Relaxed structures from a DFT study of the hcp Ru(0001) / fcc Al(111) junction

They can include metastable forms and reference structures, such as a clean host or a free molecule. Learned potentials proposed many of the starting structures, and made any amorphous part.

The stack (Al20Ru20), relaxed in r2SCAN under constraints:
40
Lattice="5.5289 0 0 -2.7644 4.7881 0 0 0 33" pbc="T T F"
Ru 0 1.596 6.5
Ru 2.764 1.596 6.5
Ru -1.382 3.99 6.5
Ru 1.382 3.99 6.5
Ru 0 0 8.605
Ru 2.764 0 8.605
Ru -1.382 2.394 8.605
Ru 1.382 2.394 8.605
Ru 0.002 1.599 10.71
Ru 2.767 1.599 10.71
Ru -1.38 3.994 10.71
Ru 1.384 3.994 10.71
Ru 0.002 0.004 12.806
Ru 2.766 0.004 12.806
Ru -1.381 2.398 12.806
Ru 1.384 2.398 12.806
Ru 0.004 1.599 14.897
Ru 2.768 1.599 14.897
Ru -1.379 3.993 14.897
Ru 1.386 3.993 14.897
Al -1.381 2.391 16.932
Al 1.384 2.391 16.932
Al -2.763 4.785 16.932
Al 0.001 4.785 16.932
Al 1.383 0.784 19.292
Al 4.147 0.784 19.292
Al 0.001 3.178 19.292
Al 2.765 3.178 19.292
Al -0.002 1.567 21.644
Al 2.762 1.567 21.644
Al -1.384 3.961 21.644
Al 1.38 3.961 21.644
Al 1.38 2.346 24.009
Al 4.144 2.346 24.009
Al -0.003 4.74 24.009
Al 2.762 4.74 24.009
Al 1.38 0.75 26.354
Al 4.144 0.75 26.354
Al -0.003 3.144 26.354
Al 2.762 3.144 26.354

The stack (Al20Ru20), relaxed in r2SCAN under constraints:
40
Lattice="5.5289 0 0 -2.7644 4.7881 0 0 0 33" pbc="T T F"
Ru 0 1.596 6.5
Ru 2.764 1.596 6.5
Ru -1.382 3.99 6.5
Ru 1.382 3.99 6.5
Ru 0 0 8.605
Ru 2.764 0 8.605
Ru -1.382 2.394 8.605
Ru 1.382 2.394 8.605
Ru 0.002 1.598 10.712
Ru 2.767 1.598 10.712
Ru -1.38 3.992 10.712
Ru 1.384 3.992 10.712
Ru 0.002 0.001 12.803
Ru 2.766 0.001 12.803
Ru -1.381 2.395 12.803
Ru 1.384 2.395 12.803
Ru 0.003 1.595 14.904
Ru 2.768 1.595 14.904
Ru -1.379 3.989 14.904
Ru 1.385 3.989 14.904
Al 1.389 0.805 16.954
Al 4.153 0.805 16.954
Al 0.007 3.199 16.954
Al 2.771 3.199 16.954
Al 0.01 0.02 19.31
Al 2.775 0.02 19.31
Al -1.372 2.414 19.31
Al 1.393 2.414 19.31
Al 0.016 1.634 21.662
Al 2.78 1.634 21.662
Al -1.367 4.028 21.662
Al 1.398 4.028 21.662
Al 1.402 0.856 24.027
Al 4.166 0.856 24.027
Al 0.02 3.25 24.027
Al 2.784 3.25 24.027
Al 0.02 0.058 26.372
Al 2.784 0.058 26.372
Al -1.363 2.452 26.372
Al 1.402 2.452 26.372

The stack (Al20Ru20), relaxed in r2SCAN under constraints:
40
Lattice="5.5289 0 0 -2.7644 4.7881 0 0 0 33" pbc="T T F"
Ru 0 1.596 6.5
Ru 2.764 1.596 6.5
Ru -1.382 3.99 6.5
Ru 1.382 3.99 6.5
Ru 0 0 8.605
Ru 2.764 0 8.605
Ru -1.382 2.394 8.605
Ru 1.382 2.394 8.605
Ru 0.002 1.599 10.708
Ru 2.766 1.599 10.708
Ru -1.38 3.993 10.708
Ru 1.384 3.993 10.708
Ru 0.002 0.002 12.807
Ru 2.766 0.002 12.807
Ru -1.38 2.396 12.807
Ru 1.384 2.396 12.807
Ru 0.003 1.596 14.9
Ru 2.768 1.596 14.9
Ru -1.379 3.99 14.9
Ru 1.386 3.99 14.9
Al 1.383 2.387 16.926
Al 4.147 2.387 16.926
Al 0.001 4.781 16.926
Al 2.765 4.781 16.926
Al -0.005 1.579 19.292
Al 2.76 1.579 19.292
Al -1.387 3.973 19.292
Al 1.377 3.973 19.292
Al 1.374 0.78 21.652
Al 4.138 0.78 21.652
Al -0.008 3.174 21.652
Al 2.756 3.174 21.652
Al 1.368 2.381 24.01
Al 4.132 2.381 24.01
Al -0.014 4.775 24.01
Al 2.75 4.775 24.01
Al -0.014 1.583 26.355
Al 2.75 1.583 26.355
Al -1.397 3.977 26.355
Al 1.368 3.977 26.355

The stack (Al20Ru20), relaxed in r2SCAN under constraints:
40
Lattice="5.5289 0 0 -2.7644 4.7881 0 0 0 33" pbc="T T F"
Ru 0 1.596 6.5
Ru 2.764 1.596 6.5
Ru -1.382 3.99 6.5
Ru 1.382 3.99 6.5
Ru 0 0 8.605
Ru 2.764 0 8.605
Ru -1.382 2.394 8.605
Ru 1.382 2.394 8.605
Ru 0.002 1.598 10.71
Ru 2.766 1.598 10.71
Ru -1.381 3.992 10.71
Ru 1.384 3.992 10.71
Ru 0.001 0.002 12.806
Ru 2.766 0.002 12.806
Ru -1.381 2.396 12.806
Ru 1.383 2.396 12.806
Ru 0.003 1.596 14.897
Ru 2.767 1.596 14.897
Ru -1.379 3.99 14.897
Ru 1.385 3.99 14.897
Al -1.379 2.39 16.935
Al 1.385 2.39 16.935
Al -2.761 4.784 16.935
Al 0.003 4.784 16.935
Al 1.395 0.788 19.305
Al 4.16 0.788 19.305
Al 0.013 3.182 19.305
Al 2.778 3.182 19.305
Al 0.016 0 21.676
Al 2.781 0 21.676
Al -1.366 2.394 21.676
Al 1.398 2.394 21.676
Al 0.016 1.606 24.028
Al 2.78 1.606 24.028
Al -1.367 4 24.028
Al 1.398 4 24.028
Al 1.398 0.808 26.373
Al 4.162 0.808 26.373
Al 0.016 3.202 26.373
Al 2.78 3.202 26.373

The stack (Al20Ru20), relaxed in r2SCAN under constraints:
40
Lattice="5.5289 0 0 -2.7644 4.7881 0 0 0 33" pbc="T T F"
Ru 0 1.596 6.5
Ru 2.764 1.596 6.5
Ru -1.382 3.99 6.5
Ru 1.382 3.99 6.5
Ru 0 0 8.605
Ru 2.764 0 8.605
Ru -1.382 2.394 8.605
Ru 1.382 2.394 8.605
Ru 0.002 1.599 10.708
Ru 2.766 1.599 10.708
Ru -1.38 3.993 10.708
Ru 1.384 3.993 10.708
Ru 0.002 0.002 12.806
Ru 2.767 0.002 12.806
Ru -1.38 2.396 12.806
Ru 1.384 2.396 12.806
Ru 0.004 1.596 14.9
Ru 2.768 1.596 14.9
Ru -1.378 3.99 14.9
Ru 1.386 3.99 14.9
Al 0.001 0 16.926
Al 2.765 0 16.926
Al -1.381 2.394 16.926
Al 1.383 2.394 16.926
Al -0.01 1.613 19.298
Al 2.755 1.613 19.299
Al -1.392 4.007 19.298
Al 1.373 4.007 19.299
Al -0.01 0.021 21.668
Al 2.754 0.021 21.668
Al -1.393 2.415 21.668
Al 1.372 2.415 21.669
Al 1.374 0.814 24.024
Al 4.139 0.814 24.024
Al -0.008 3.208 24.024
Al 2.757 3.208 24.024
Al -0.008 1.612 26.369
Al 2.757 1.612 26.369
Al -1.39 4.006 26.369
Al 1.374 4.006 26.369

The stack (Al20Ru20), relaxed in r2SCAN under constraints:
40
Lattice="5.5289 0 0 -2.7644 4.7881 0 0 0 33" pbc="T T F"
Ru 0 1.596 6.5
Ru 2.764 1.596 6.5
Ru -1.382 3.99 6.5
Ru 1.382 3.99 6.5
Ru 0 0 8.605
Ru 2.764 0 8.605
Ru -1.382 2.394 8.605
Ru 1.382 2.394 8.605
Ru 0.002 1.598 10.713
Ru 2.767 1.598 10.713
Ru -1.38 3.993 10.713
Ru 1.384 3.993 10.713
Ru 0.002 0.002 12.803
Ru 2.767 0.002 12.803
Ru -1.38 2.396 12.803
Ru 1.384 2.396 12.803
Ru 0.004 1.596 14.902
Ru 2.769 1.596 14.902
Ru -1.378 3.99 14.902
Ru 1.386 3.99 14.902
Al 1.385 0.802 16.956
Al 4.15 0.802 16.956
Al 0.003 3.196 16.956
Al 2.768 3.196 16.956
Al 2.757 0.008 19.324
Al 5.521 0.008 19.324
Al 1.374 2.402 19.324
Al 4.139 2.402 19.324
Al 1.37 0.793 21.695
Al 4.134 0.793 21.695
Al -0.012 3.187 21.695
Al 2.752 3.187 21.695
Al -0.014 1.579 24.048
Al 2.75 1.579 24.048
Al -1.396 3.973 24.048
Al 1.368 3.973 24.048
Al 1.368 2.377 26.393
Al 4.133 2.377 26.393
Al -0.014 4.771 26.393
Al 2.75 4.771 26.393

One of the parted halves (Ru20), relaxed in r2SCAN with the first 8 atoms held:
20
Lattice="5.5289 0 0 -2.7644 4.7881 0 0 0 33" pbc="T T F"
Ru 0 1.596 6.5
Ru 2.764 1.596 6.5
Ru -1.382 3.99 6.5
Ru 1.382 3.99 6.5
Ru 0 0 8.605
Ru 2.764 0 8.605
Ru -1.382 2.394 8.605
Ru 1.382 2.394 8.605
Ru 0.001 1.602 10.712
Ru 2.764 1.602 10.712
Ru -1.382 3.996 10.712
Ru 1.383 3.996 10.712
Ru 0.001 0 12.835
Ru 2.764 0 12.835
Ru -1.382 2.394 12.835
Ru 1.383 2.394 12.835
Ru 0.007 1.592 14.853
Ru 2.756 1.593 14.854
Ru -1.385 4.001 14.853
Ru 1.384 3.994 14.851

One of the parted halves (Al20), relaxed in r2SCAN with the first 8 atoms held:
20
Lattice="5.5289 0 0 -2.7644 4.7881 0 0 0 33" pbc="T T F"
Al 1.38 2.346 24.009
Al 4.144 2.346 24.009
Al -0.003 4.74 24.009
Al 2.762 4.74 24.009
Al 1.38 0.75 26.354
Al 4.144 0.75 26.354
Al -0.003 3.144 26.354
Al 2.762 3.144 26.354
Al 1.4 2.341 16.917
Al 4.164 2.341 16.917
Al 0.018 4.735 16.917
Al 2.782 4.736 16.917
Al 1.394 0.748 19.289
Al 4.158 0.748 19.289
Al 0.012 3.142 19.29
Al 2.776 3.142 19.289
Al 2.769 1.547 21.649
Al -1.378 3.941 21.649
Al 1.386 3.941 21.65
Al 0.004 1.547 21.65
